Relaxed structures from a DFT study of the reaction OH* + aniline → NHPh* + H2O (surface group's replacement) on hydroxylated bixbyite In2O3(111), with 3.4 bridging OH per nm²

They can include metastable forms and reference structures, such as a clean host or a free molecule. Learned potentials proposed many of the starting structures, and made any amorphous part.

A slab (C6H17In48NO77), relaxed in r2SCAN+rVV10 with the first 49 atoms held:
149
Lattice="14.3236 0 0 -7.1618 12.4046 0 0 0 27.5" pbc="T T F"
H 4.276 0.312 6.001
H 11.913 3.546 6
H 5.291 8.563 6
H 0.086 6.326 6.257
H -1.729 9.163 6.256
H 1.632 9.319 6.257
O 4.125 0.157 6.938
O 12.12 3.493 6.937
O 5.232 8.755 6.94
O -0.043 6.332 7.211
O 1.694 9.202 7.21
O -1.659 9.272 7.21
O 3.449 5.996 7.621
O -3.697 6.417 7.621
O 0.241 12.394 7.621
O 8.838 3.029 7.812
O 5.363 3.233 7.812
O 7.277 6.14 7.812
O 10.528 0.131 7.859
O 2.008 3.218 7.858
O 8.942 9.053 7.859
In -1.904 5.331 8.169
In 3.492 8.091 8.17
In -1.595 11.385 8.169
In 3.666 1.933 8.328
In 7.031 1.986 8.265
In 10.812 2.209 8.328
In 9.084 5.096 8.264
In 5.364 5.319 8.264
In 7 8.26 8.328
In -0.003 8.269 8.389
In 1.7 5.216 8.525
In -3.497 8.32 8.525
In 1.79 11.269 8.525
In 0.347 2.245 8.673
In -5.394 10.978 8.673
In 5.04 11.583 8.672
O 1.87 0.644 8.817
O 12.826 1.298 8.816
O 6.782 10.46 8.818
O -0.257 4.351 9.133
O 3.517 10.007 9.134
O -3.268 10.448 9.133
O 5.279 0.783 9.196
O 11.002 4.181 9.196
O 5.197 7.437 9.195
O -1.653 7.294 9.305
O 1.667 7.327 9.305
O -0.021 10.185 9.306
O 7.332 2.214 10.345
O 5.456 4.949 10.323
O 8.721 5.182 10.337
O 3.47 2.35 10.511
O 7.455 8.202 10.523
O 10.541 1.827 10.558
O 1.943 4.89 10.682
O -3.902 8.269 10.69
O 1.953 11.657 10.713
O 0.296 2.025 10.84
O -5.557 11.138 10.836
O 5.265 11.645 10.842
In 2.057 0.872 11.15
In 5.406 1.296 11.194
In 12.545 1.344 11.159
In 10.494 4.023 11.212
In 5.571 7.066 11.206
In 6.892 10.176 11.162
In 0.006 4.146 11.301
In -3.582 10.329 11.306
In 3.578 10.342 11.318
In 7.161 4.108 11.37
In 3.815 4.227 11.45
In 1.784 6.934 11.448
In 8.907 6.968 11.461
In -2.061 7.385 11.456
In 0.261 10.501 11.451
In 8.766 1.182 11.568
O -0.288 6.258 11.769
O 1.866 9.042 11.772
O -1.592 9.537 11.779
O -1.918 3.391 11.921
O 5.194 9.035 11.946
O -3.266 12.386 11.936
O 6.854 0.052 12.143
O 10.842 5.908 12.131
O 3.76 6.44 12.125
O 5.556 3.06 12.346
O 8.887 3.27 12.407
O 6.998 6.01 12.374
O 12.689 0.938 13.296
O 1.647 0.993 13.288
O 7.219 10.466 13.279
O 0.278 3.966 13.475
O 3.302 4.099 13.455
O 9.029 7.459 13.462
O -3.895 10.178 13.454
O 3.61 10.672 13.484
O 9.068 0.747 13.65
O 1.491 7 13.793
O -1.867 7.621 13.783
In 2.106 9.099 13.928
O 0.366 10.243 13.914
In -0.338 6.051 13.953
In -1.792 9.677 13.953
In -1.656 3.089 14.073
In 5.376 9.418 14.116
In -3.724 12.346 14.09
In -7.13 12.385 14.197
In 7.146 0.078 14.316
In 3.489 6.083 14.325
In 10.655 6.331 14.329
In 5.172 3.215 14.422
In 7.281 6.278 14.448
In 8.753 9.281 14.442
In 10.953 0.206 14.47
In 1.884 2.945 14.467
In 8.941 2.946 14.507
O 6.972 2.188 14.754
O -1.981 5.081 14.787
O 3.773 8.168 14.785
O -1.88 11.592 14.777
O 10.924 2.344 14.912
O 8.951 5.046 14.917
O 5.444 5.269 14.889
O 3.654 1.847 15.032
O 6.921 8.286 15.027
O 5.627 11.359 15.344
O 0.042 1.946 15.389
O -5.452 11.408 15.378
O 2.163 4.806 15.689
O -4.085 8.138 15.681
H -0.097 1.961 16.342
H 2.78 10.932 16.279
H 5.439 11.375 16.29
H -5.401 11.534 16.332
N 2.981 11.925 16.371
H 2.314 4.793 16.638
H -4.215 8.003 16.624
H 0.483 10.931 16.649
C 9.033 0.179 16.822
C 0.584 11.986 16.896
C 9.129 1.533 17.239
H 10.101 2.011 17.201
C 6.656 0.269 17.448
H -1.466 12.173 17.494
C 8.033 2.199 17.757
C 6.786 1.578 17.872
H 8.151 3.229 18.079
H 5.936 2.117 18.267

A slab (C6H17In48NO77), relaxed in r2SCAN+rVV10 with the first 49 atoms held:
149
Lattice="14.3236 0 0 -7.1618 12.4046 0 0 0 27.5" pbc="T T F"
H 4.276 0.312 6.001
H 11.913 3.546 6
H 5.291 8.563 6
H 0.086 6.326 6.257
H -1.729 9.163 6.256
H 1.632 9.319 6.257
O 4.125 0.157 6.938
O 12.12 3.493 6.937
O 5.232 8.755 6.94
O -0.043 6.332 7.211
O 1.694 9.202 7.21
O -1.659 9.272 7.21
O 3.449 5.996 7.622
O -3.696 6.416 7.621
O 0.241 12.394 7.621
O 8.838 3.029 7.812
O 5.363 3.233 7.812
O 7.277 6.14 7.812
O 10.528 0.13 7.859
O 2.008 3.218 7.858
O 8.942 9.052 7.859
In -1.904 5.331 8.169
In 3.492 8.091 8.17
In -1.595 11.385 8.169
In 3.666 1.933 8.328
In 7.031 1.986 8.265
In 10.812 2.209 8.328
In 9.084 5.096 8.264
In 5.364 5.319 8.264
In 7 8.26 8.328
In -0.003 8.269 8.389
In 1.7 5.216 8.525
In -3.497 8.32 8.525
In 1.79 11.269 8.525
In 0.347 2.245 8.673
In -5.394 10.978 8.673
In 5.04 11.583 8.672
O 1.87 0.644 8.817
O 12.826 1.298 8.816
O 6.782 10.46 8.818
O -0.257 4.351 9.133
O 3.517 10.007 9.134
O -3.268 10.448 9.133
O 5.279 0.783 9.196
O 11.002 4.181 9.196
O 5.198 7.437 9.195
O -1.653 7.294 9.305
O 1.667 7.327 9.305
O -0.021 10.185 9.306
O 7.331 2.231 10.334
O 5.458 4.939 10.324
O 8.726 5.187 10.337
O 3.476 2.355 10.517
O 7.454 8.205 10.522
O 10.545 1.832 10.555
O 1.939 4.89 10.687
O -3.907 8.269 10.686
O 1.959 11.649 10.712
O 0.294 2.028 10.842
O -5.558 11.14 10.837
O 5.261 11.648 10.848
In 2.054 0.874 11.15
In 5.398 1.306 11.187
In 12.545 1.346 11.164
In 10.499 4.03 11.209
In 5.572 7.069 11.204
In 6.891 10.18 11.16
In 0.005 4.151 11.307
In -3.582 10.328 11.307
In 3.575 10.335 11.33
In 7.162 4.116 11.363
In 8.765 1.179 11.539
In 3.816 4.23 11.453
In 1.79 6.941 11.458
In 8.907 6.974 11.461
In -2.06 7.391 11.455
In 0.269 10.483 11.46
O -0.287 6.263 11.775
O 1.895 9.031 11.796
O -1.607 9.532 11.766
O -1.921 3.391 11.933
O 5.2 9.04 11.94
O -3.273 12.39 11.93
O 6.859 0.078 12.099
O 10.845 5.912 12.132
O 3.767 6.418 12.11
O 5.594 3.044 12.379
O 8.885 3.265 12.391
O 6.999 6.016 12.373
O 12.679 0.95 13.308
O 1.641 0.999 13.29
O 7.216 10.473 13.285
O 0.275 3.97 13.486
O 3.32 4.082 13.456
O 9.032 7.465 13.461
O -3.89 10.181 13.462
O 3.612 10.67 13.512
O 9.074 0.747 13.637
O 1.495 7.004 13.811
O -1.868 7.629 13.79
O 0.346 10.278 13.757
In -0.336 6.061 13.959
In 2.095 9.114 13.999
In -1.775 9.685 13.955
In -1.669 3.093 14.091
In 5.39 9.409 14.105
In -3.733 12.352 14.08
In 7.152 0.054 14.244
In -7.136 12.392 14.204
In 3.51 6.062 14.309
In 10.659 6.341 14.328
In 5.202 3.186 14.448
In 7.283 6.283 14.448
In 8.762 9.284 14.448
In 10.952 0.191 14.477
In 1.886 2.951 14.47
In 8.948 2.956 14.47
O 3.83 8.115 14.717
O -1.878 11.626 14.736
O -1.982 5.086 14.791
O 7.016 2.139 14.905
O 10.903 2.34 14.95
O 8.954 5.046 14.898
O 5.469 5.238 14.895
O 3.658 1.846 15.039
O 6.937 8.29 15.039
O 0.04 1.949 15.395
O -5.457 11.415 15.381
O 5.609 11.373 15.354
O 2.181 4.804 15.703
O -4.087 8.133 15.698
H -0.098 1.962 16.349
H 5.44 11.392 16.303
H -5.399 11.545 16.334
H 3.227 9.643 16.462
C 2.2 9.982 16.548
N 2.958 12.27 16.481
H 2.414 4.74 16.634
H -4.272 7.961 16.626
C 1.943 11.381 16.633
H 9.811 0.799 16.739
H 1.449 7.988 16.727
C 1.19 9.044 16.749
C 0.599 11.758 16.905
C -0.126 9.44 17.007
H 7.529 0.406 17.052
C -0.395 10.801 17.109
H -0.904 8.705 17.177
H -1.4 11.138 17.326

A slab (C6H17In48NO77), relaxed in r2SCAN+rVV10 with the first 49 atoms held:
149
Lattice="14.3236 0 0 -7.1618 12.4046 0 0 0 27.5" pbc="T T F"
H 4.276 0.312 6.001
H 11.913 3.546 6
H 5.291 8.563 6
H 0.086 6.326 6.257
H -1.729 9.163 6.256
H 1.632 9.319 6.257
O 4.125 0.157 6.938
O 12.12 3.493 6.937
O 5.232 8.755 6.94
O -0.043 6.332 7.211
O 1.694 9.202 7.21
O -1.659 9.272 7.21
O 3.449 5.996 7.622
O -3.696 6.416 7.621
O 0.241 12.394 7.621
O 8.838 3.029 7.812
O 5.363 3.233 7.812
O 7.277 6.14 7.812
O 10.528 0.13 7.859
O 2.008 3.218 7.858
O 8.942 9.052 7.859
In -1.904 5.331 8.169
In 3.492 8.091 8.17
In -1.595 11.385 8.169
In 3.666 1.933 8.328
In 7.031 1.986 8.265
In 10.812 2.209 8.328
In 9.084 5.096 8.264
In 5.364 5.319 8.264
In 7 8.26 8.328
In -0.003 8.269 8.389
In 1.7 5.216 8.525
In -3.497 8.32 8.525
In 1.79 11.269 8.525
In 0.347 2.245 8.673
In -5.394 10.978 8.673
In 5.04 11.583 8.672
O 1.87 0.644 8.817
O 12.826 1.298 8.816
O 6.782 10.46 8.818
O -0.257 4.351 9.133
O 3.517 10.007 9.134
O -3.268 10.448 9.133
O 5.279 0.783 9.196
O 11.002 4.181 9.196
O 5.198 7.437 9.195
O -1.653 7.294 9.305
O 1.667 7.327 9.305
O -0.021 10.185 9.306
O 7.314 2.241 10.33
O 5.448 4.947 10.327
O 8.718 5.214 10.327
O 10.549 1.842 10.527
O 3.479 2.34 10.523
O 7.446 8.219 10.527
O 1.942 4.873 10.686
O -3.904 8.282 10.691
O 1.958 11.648 10.694
O 0.289 2.018 10.847
O -5.56 11.138 10.849
O 5.26 11.647 10.848
In 2.056 0.871 11.169
In 5.419 1.277 11.209
In 12.533 1.345 11.169
In 10.503 4.052 11.206
In 5.562 7.073 11.206
In 6.885 10.186 11.172
In -0.001 4.133 11.311
In -3.579 10.333 11.316
In 3.573 10.342 11.315
In 7.159 4.135 11.363
In 1.783 6.911 11.441
In 8.759 1.201 11.474
In 3.821 4.212 11.458
In 8.902 6.989 11.463
In -2.058 7.395 11.457
In 0.265 10.499 11.457
O -0.296 6.247 11.768
O 1.879 9.019 11.75
O -1.597 9.536 11.782
O -1.934 3.387 11.944
O -3.265 12.383 11.946
O 5.186 9.04 11.952
O 10.841 5.934 12.133
O 3.761 6.425 12.128
O 6.876 0.047 12.154
O 5.597 3.042 12.369
O 8.887 3.336 12.373
O 6.993 6.034 12.375
O 12.643 0.938 13.311
O 1.647 0.977 13.313
O 7.175 10.487 13.315
O 9.126 0.856 13.476
O 0.266 3.942 13.488
O 3.324 4.067 13.458
O 9.021 7.494 13.462
O -3.878 10.199 13.491
O 3.589 10.654 13.502
O 1.494 6.949 13.787
O -1.858 7.627 13.802
In -0.353 6.026 13.948
In 2.112 9.029 13.899
O 0.396 10.196 13.855
In -1.758 9.692 13.962
In -1.69 3.059 14.107
In 5.356 9.417 14.117
In -3.675 12.341 14.11
In 14.317 0.001 14.217
In 3.505 6.04 14.327
In 10.652 6.356 14.329
In 7.332 0.021 14.371
In 8.97 2.975 14.446
In 5.229 3.168 14.443
In 7.281 6.293 14.448
In 10.838 0.194 14.469
In 1.892 2.927 14.465
In 8.749 9.302 14.465
O -2.008 5.061 14.772
O 3.781 8.131 14.778
O -1.784 11.616 14.771
O 7.051 2.152 14.886
O 8.958 5.064 14.893
O 5.469 5.237 14.888
O 3.677 1.836 15.037
O 10.894 2.292 15.02
O 6.908 8.303 15.04
O 0.025 1.941 15.402
O -5.5 11.407 15.403
O 5.458 11.463 15.409
O 2.182 4.776 15.698
O -4.109 8.132 15.695
H 2.009 10.948 15.902
N 1.922 11.963 15.89
H -0.122 1.95 16.354
H 5.49 11.384 16.37
H -5.427 11.519 16.357
H 2.371 4.735 16.639
H -4.22 7.992 16.64
H 8.132 1.816 16.935
C 2.076 12.403 17.223
C 8.737 1.238 17.629
H 3.152 10.651 17.863
C 2.776 11.628 18.16
C 8.959 1.699 18.919
H 8.56 2.663 19.211
C 2.987 12.092 19.45
C 9.669 0.933 19.838
H 3.529 11.473 20.157
H 9.833 1.295 20.845

A slab (C6H17In48NO77), relaxed in r2SCAN+rVV10 with the first 49 atoms held:
149
Lattice="14.3236 0 0 -7.1618 12.4046 0 0 0 27.5" pbc="T T F"
H 4.276 0.312 6.001
H 11.913 3.546 6
H 5.291 8.563 6
H 0.086 6.326 6.257
H -1.729 9.163 6.256
H 1.632 9.319 6.257
O 4.125 0.157 6.938
O 12.12 3.493 6.937
O 5.232 8.755 6.94
O -0.043 6.332 7.211
O 1.694 9.202 7.21
O -1.659 9.272 7.21
O 3.449 5.996 7.622
O -3.696 6.416 7.621
O 0.241 12.394 7.621
O 8.838 3.029 7.812
O 5.363 3.233 7.812
O 7.277 6.14 7.812
O 10.528 0.13 7.859
O 2.008 3.218 7.858
O 8.942 9.052 7.859
In -1.904 5.331 8.169
In 3.492 8.091 8.17
In -1.595 11.385 8.169
In 3.666 1.933 8.328
In 7.031 1.986 8.265
In 10.812 2.209 8.328
In 9.084 5.096 8.264
In 5.364 5.319 8.264
In 7 8.26 8.328
In -0.003 8.269 8.389
In 1.7 5.216 8.525
In -3.497 8.32 8.525
In 1.79 11.269 8.525
In 0.347 2.245 8.673
In -5.394 10.978 8.673
In 5.04 11.583 8.672
O 1.87 0.644 8.817
O 12.826 1.298 8.816
O 6.782 10.46 8.818
O -0.257 4.351 9.133
O 3.517 10.007 9.134
O -3.268 10.448 9.133
O 5.279 0.783 9.196
O 11.002 4.181 9.196
O 5.198 7.437 9.195
O -1.653 7.294 9.305
O 1.667 7.327 9.305
O -0.021 10.185 9.306
O 7.32 2.229 10.338
O 5.447 4.943 10.328
O 8.722 5.191 10.336
O 10.543 1.833 10.548
O 3.473 2.354 10.519
O 7.454 8.205 10.52
O 1.94 4.887 10.686
O -3.897 8.277 10.694
O 1.956 11.655 10.706
O 0.292 2.023 10.842
O -5.55 11.139 10.835
O 5.265 11.646 10.842
In 2.053 0.872 11.16
In 5.39 1.309 11.188
In 12.541 1.342 11.169
In 10.498 4.032 11.212
In 5.566 7.073 11.208
In 6.895 10.177 11.163
In 0.002 4.143 11.306
In -3.575 10.336 11.313
In 3.58 10.343 11.322
In 7.157 4.121 11.366
In 0.266 10.49 11.436
In 8.766 1.19 11.527
In 3.811 4.229 11.464
In 1.78 6.931 11.451
In 8.907 6.978 11.462
In -2.059 7.389 11.461
O -0.291 6.255 11.772
O 1.862 9.04 11.776
O -1.586 9.54 11.791
O -1.923 3.388 11.928
O -3.268 12.393 11.948
O 5.193 9.04 11.952
O 6.845 0.048 12.093
O 10.843 5.915 12.132
O 3.757 6.436 12.126
O 5.585 3.046 12.38
O 8.878 3.273 12.389
O 6.996 6.021 12.372
O 12.65 0.932 13.307
O 1.639 0.994 13.296
O 7.236 10.466 13.267
O 0.271 3.96 13.48
O 3.305 4.089 13.465
O 9.034 7.474 13.459
O -3.874 10.189 13.473
O 3.593 10.674 13.486
O 9.044 0.755 13.607
O 1.488 7 13.795
O -1.859 7.627 13.79
In 2.111 9.095 13.935
O 0.38 10.266 13.931
In -0.34 6.044 13.958
In -1.777 9.684 13.97
In -1.671 3.079 14.089
In 5.377 9.429 14.125
In -3.727 12.346 14.108
In 7.135 0.087 14.223
In -7.148 12.387 14.198
In 3.49 6.075 14.33
In 10.653 6.339 14.332
In 7.276 6.291 14.448
In 8.756 9.291 14.449
In 10.897 0.203 14.488
In 1.873 2.941 14.48
In 8.926 2.96 14.478
In 5.181 3.202 14.45
O -1.99 5.079 14.783
O 3.781 8.157 14.777
O -1.848 11.618 14.781
O 6.991 2.147 14.878
O 10.88 2.354 14.907
O 8.94 5.051 14.891
O 5.451 5.258 14.887
O 3.652 1.846 15.035
O 6.923 8.291 15.027
O 5.642 11.334 15.327
O 0.01 1.941 15.388
O -5.454 11.411 15.382
O 2.16 4.804 15.689
O -4.087 8.135 15.68
H -0.18 1.888 16.333
H 2.517 11.092 16.341
H 5.593 11.28 16.294
H -5.422 11.534 16.337
N 2.867 12.047 16.38
H 2.292 4.795 16.641
H -4.196 8.011 16.627
H 11.241 1.849 17.157
C 3.766 12.143 17.429
C 11.544 0.975 17.724
H 3.716 10.061 17.985
C 4.168 11.027 18.193
C 12.525 1.068 18.7
H 12.968 2.037 18.911
C 5.148 11.136 19.172
C 5.767 12.354 19.43
H 5.434 10.252 19.731
H 13.691 0.032 20.194
